Relaxed structures: Ir(111) on Ga2O3(0001) (corundum structure)

The metal film is strained to fit the substrate, and the learned potential PET-MAD placed it. DFT then relaxed the substrate's upper half and the film's two nearest planes, with the rest of the film rigid.

The substrate's slab alone (32 Ga and 48 O atoms), relaxed in r2SCAN+rVV10:
80
Lattice="9.949 0 0 -4.9745 8.6161 0 0 0 27.1628" pbc="T T F"
Ga -0.002 2.869 5.5
Ga 4.972 2.869 5.5
Ga -2.49 7.177 5.5
Ga 2.485 7.177 5.5
O 1.656 0.123 5.609
O 6.63 0.123 5.609
O 4.035 1.371 5.609
O 9.01 1.371 5.609
O 1.764 2.808 5.609
O 6.739 2.808 5.609
O -0.831 4.431 5.609
O 4.143 4.431 5.609
O 1.548 5.679 5.609
O 6.523 5.679 5.609
O -0.723 7.115 5.609
O 4.252 7.115 5.609
Ga 2.485 4.306 6.499
Ga 7.46 4.306 6.499
Ga -0.002 8.614 6.499
Ga 4.973 8.614 6.499
Ga 2.486 1.434 6.855
Ga 7.46 1.434 6.855
Ga -0.002 5.742 6.855
Ga 4.973 5.742 6.855
O 3.435 0.001 7.846
O 8.409 0.001 7.846
O 0.77 1.33 7.846
O 5.744 1.33 7.846
O 3.254 2.973 7.846
O 8.229 2.973 7.846
O 0.948 4.309 7.846
O 5.922 4.309 7.846
O -1.717 5.638 7.846
O 3.257 5.638 7.846
O 0.767 7.281 7.846
O 5.741 7.281 7.846
Ga 0 2.872 8.686
Ga 4.974 2.872 8.686
Ga -2.487 7.18 8.686
Ga 2.487 7.18 8.686
Ga 0 0 9.24
Ga 4.975 0 9.24
Ga -2.487 4.308 9.24
Ga 2.487 4.308 9.24
O -0.769 1.537 10.102
O 4.205 1.537 10.103
O 1.54 2.873 10.102
O 6.514 2.873 10.102
O -0.771 4.205 10.102
O 4.203 4.205 10.102
O -3.256 5.845 10.102
O 1.718 5.845 10.103
O -0.947 7.181 10.102
O 4.027 7.181 10.102
O -3.259 8.513 10.102
O 1.716 8.513 10.102
Ga 2.487 1.436 11.093
Ga 7.462 1.436 11.093
Ga 0 5.744 11.093
Ga 4.974 5.744 11.093
Ga 0 2.872 11.454
Ga 4.974 2.872 11.454
Ga -2.488 7.179 11.454
Ga 2.487 7.179 11.454
O 3.207 0.063 12.339
O 8.181 0.063 12.339
O 0.938 1.498 12.338
O 5.912 1.498 12.338
O 3.316 2.745 12.338
O 8.29 2.745 12.338
O 0.72 4.371 12.339
O 5.694 4.371 12.339
O -1.549 5.806 12.338
O 3.425 5.806 12.338
O 0.828 7.054 12.338
O 5.803 7.054 12.338
Ga 0 -0.001 12.436
Ga 4.974 -0.001 12.436
Ga -2.488 4.307 12.436
Ga 2.487 4.307 12.436

The strained film alone (52 Ir atoms), relaxed in r2SCAN+rVV10:
52
Lattice="9.949 0 0 -4.9745 8.6161 0 0 0 27.1628" pbc="T T F"
Ir 8.488 0.276 14.788
Ir 1.218 0.939 14.788
Ir 3.896 1.601 14.788
Ir 6.575 2.264 14.788
Ir -0.696 2.927 14.788
Ir 1.983 3.59 14.788
Ir 4.662 4.252 14.788
Ir -2.609 4.915 14.788
Ir 0.07 5.578 14.788
Ir 2.748 6.241 14.788
Ir 5.427 6.904 14.788
Ir -1.844 7.566 14.788
Ir 0.835 8.229 14.788
Ir 4.279 0.056 16.942
Ir 6.957 0.719 16.942
Ir -0.313 1.382 16.942
Ir 2.366 2.044 16.942
Ir 5.044 2.707 16.942
Ir 7.723 3.37 16.942
Ir 0.452 4.033 16.942
Ir 3.131 4.695 16.942
Ir 5.809 5.358 16.942
Ir -1.461 6.021 16.942
Ir 1.218 6.684 16.942
Ir 3.896 7.346 16.942
Ir -3.374 8.009 16.942
Ir 2.746 0.498 19.107
Ir 5.425 1.16 19.107
Ir 8.103 1.823 19.107
Ir 0.833 2.486 19.107
Ir 3.511 3.149 19.107
Ir 6.19 3.812 19.107
Ir -1.08 4.474 19.107
Ir 1.598 5.137 19.107
Ir 4.277 5.8 19.107
Ir -2.994 6.463 19.107
Ir -0.315 7.125 19.107
Ir 2.364 7.788 19.107
Ir 5.042 8.451 19.107
Ir 8.486 0.277 21.32
Ir 1.216 0.94 21.32
Ir 3.894 1.602 21.32
Ir 6.573 2.265 21.32
Ir -0.698 2.928 21.32
Ir 1.981 3.591 21.32
Ir 4.659 4.253 21.32
Ir -2.611 4.916 21.32
Ir 0.068 5.579 21.32
Ir 2.746 6.242 21.32
Ir 5.425 6.905 21.32
Ir -1.846 7.567 21.32
Ir 0.833 8.23 21.32
